Relaxed crystal structures

CsY(SO4)2 (P-3), relaxed in HSE06:
{"group": "P-3", "cell": {"a": 5.392, "c": 8.871}, "sites": [["Cs", "1a", 0, 0, 0], ["Y", "1b", 0, 0, 0.5], ["S", "2d", "1/3", "2/3", 0.2892], ["O", "2d", "1/3", "2/3", 0.1264], ["O", "6g", 0.1371, 0.376, 0.348]]}

Li2LuYF8 (I-4), relaxed in HSE06:
{"group": "I-4", "cell": {"a": 5.153, "c": 10.665}, "sites": [["Li", "2a", 0, 0, 0], ["Li", "2d", 0, 0.5, 0.75], ["Y", "2b", 0, 0, 0.5], ["Lu", "2c", 0, 0.5, 0.25], ["F", "8g", 0.217, 0.1675, 0.3296], ["F", "8g", 0.783, 0.3373, 0.4184]]}

NaYBe2F8 (I-4m2), relaxed in HSE06:
{"group": "I-4m2", "cell": {"a": 6.86, "c": 5.979}, "sites": [["Y", "2a", 0, 0, 0], ["Na", "2c", 0, 0.5, 0.25], ["Be", "2b", 0, 0, 0.5], ["Be", "2d", 0, 0.5, 0.75], ["F", "8i", 0.1722, 0, 0.6685], ["F", "8i", 0.3173, 0, 0.0954]]}

LiYBe2F8 (I-4m2), relaxed in HSE06:
{"group": "I-4m2", "cell": {"a": 6.722, "c": 5.942}, "sites": [["Li", "2a", 0, 0, 0], ["Y", "2c", 0, 0.5, 0.25], ["Be", "2b", 0, 0, 0.5], ["Be", "2d", 0, 0.5, 0.75], ["F", "8i", 0.1809, 0, 0.6601], ["F", "8i", 0.3215, 0, 0.0825]]}

NaYBe2F8 (I-4), relaxed in HSE06:
{"group": "I-4", "cell": {"a": 4.842, "c": 10.939}, "sites": [["Be", "2a", 0, 0, 0], ["Be", "2d", 0, 0.5, 0.75], ["Y", "2b", 0, 0, 0.5], ["Na", "2c", 0, 0.5, 0.25], ["F", "8g", 0.2573, 0.1175, 0.3297], ["F", "8g", 0.7491, 0.3653, 0.4313]]}
